Relaxed surfaces of GaAs (F-43m)

Miller indices refer to the conventional cell with roughly a = 5.7 Å. A slab's termination, or an adsorbate's site, needn't be the most stable one. Unless it was free, the lattice is the bulk crystal's, which may come from another functional.

A (110) slab (8 As and 8 Ga atoms), relaxed in r2SCAN:
16
Lattice="4.0068 0 0 0 5.6665 0 0 0 27.9638" pbc="T T F"
As 2.003 1.512 6.739
Ga 0 0.332 7.417
Ga 2.003 2.742 8.884
As 0 4.164 8.994
As 2.003 1.363 10.947
Ga 0 5.603 11.005
Ga 2.003 2.767 12.959
As 0 4.183 12.999
As 2.003 1.35 14.965
Ga 0 5.6 15.005
Ga 2.003 2.769 16.958
As 0 4.196 17.016
As 2.003 1.331 18.97
Ga 0 5.575 19.08
Ga 2.003 3.165 20.546
As 0 4.345 21.225

A (311) slab (18 As and 18 Ga atoms), relaxed in r2SCAN with the first 12 atoms held:
36
Lattice="6.94 0 0 2.3133 7.6724 0 0 0 28.0351" pbc="T T F"
Ga 4.627 0.697 12.096
Ga 5.783 4.534 12.096
As 2.313 1.395 12.523
As 3.47 5.231 12.523
Ga 2.313 3.487 13.804
Ga 3.47 7.324 13.804
As 5.783 0.349 14.231
As 6.94 4.185 14.231
Ga 5.783 2.441 15.513
Ga 6.94 6.277 15.513
As 3.47 3.139 15.94
As 4.627 6.975 15.94
As 4.41 0.735 7.157
As 5.551 4.619 7.17
Ga 6.744 0.841 7.546
Ga 7.431 3.227 7.524
Ga 4.548 2.795 8.53
Ga 5.865 6.606 8.556
As 3.508 7.299 9.131
As 2.282 3.519 9.153
Ga 1.133 1.735 10.412
Ga 2.266 5.621 10.386
As 5.73 2.454 10.793
As 6.898 6.292 10.811
Ga 2.335 1.397 17.178
Ga 3.456 5.225 17.222
As 6.96 2.118 17.597
As 8.086 5.902 17.773
Ga 6.017 0.371 18.98
Ga 6.98 4.07 19.066
As 3.647 1.011 19.296
As 4.579 4.888 19.468
Ga 3.04 3.137 20.24
Ga 4.315 7.205 20.232
As 7.104 0.708 21.22
As 7.808 3.129 21.248

A (100) slab (12 As and 12 Ga atoms), relaxed in r2SCAN:
24
Lattice="5.6665 0 0 0 5.6665 0 0 0 30.9394" pbc="T T F"
Ga 0 0 8.11
As 1.613 1.613 8.262
As 4.053 4.053 8.262
Ga 2.833 0 9.781
Ga 0 2.833 9.781
As 4.251 1.416 11.221
As 1.416 4.251 11.221
Ga 0 0 12.637
Ga 2.833 2.833 12.633
As 1.417 1.417 14.053
As 4.249 4.249 14.053
Ga 2.833 0 15.47
Ga 0 2.833 15.47
As 4.251 1.416 16.887
As 1.416 4.251 16.887
Ga 0 0 18.306
Ga 2.833 2.833 18.302
As 1.418 1.418 19.719
As 4.249 4.249 19.719
Ga 2.833 0 21.158
Ga 0 2.833 21.158
As 4.447 1.22 22.677
As 1.22 4.447 22.677
Ga 2.833 2.833 22.829

A (331) slab (12 As and 12 Ga atoms), relaxed in r2SCAN with the first 10 atoms held:
24
Lattice="4.0068 0 0 2.0034 8.7326 0 0 0 28.5647" pbc="T T F"
Ga 4.007 0.919 11.195
As 4.007 5.515 12.17
Ga 2.003 4.136 12.495
As 0 0 13.47
Ga 4.007 7.354 13.795
As 2.003 3.217 14.77
Ga 4.007 1.838 15.095
As 4.007 6.435 16.07
Ga 2.003 5.056 16.395
As 4.007 0.919 17.37
As 2.003 1.504 6.782
Ga 4.007 0.524 7.702
As 4.007 4.681 8.053
Ga 2.003 3.305 8.508
As 2.003 7.771 9.629
Ga 4.007 6.331 9.79
As 2.003 2.315 10.863
Ga 4.007 8.27 17.642
As 2.003 4.071 18.683
Ga 4.007 2.693 19.08
As 4.007 7.348 20.029
Ga 2.003 5.998 20.112
Ga 2.003 0.779 21.125
As 4.007 2.07 21.493
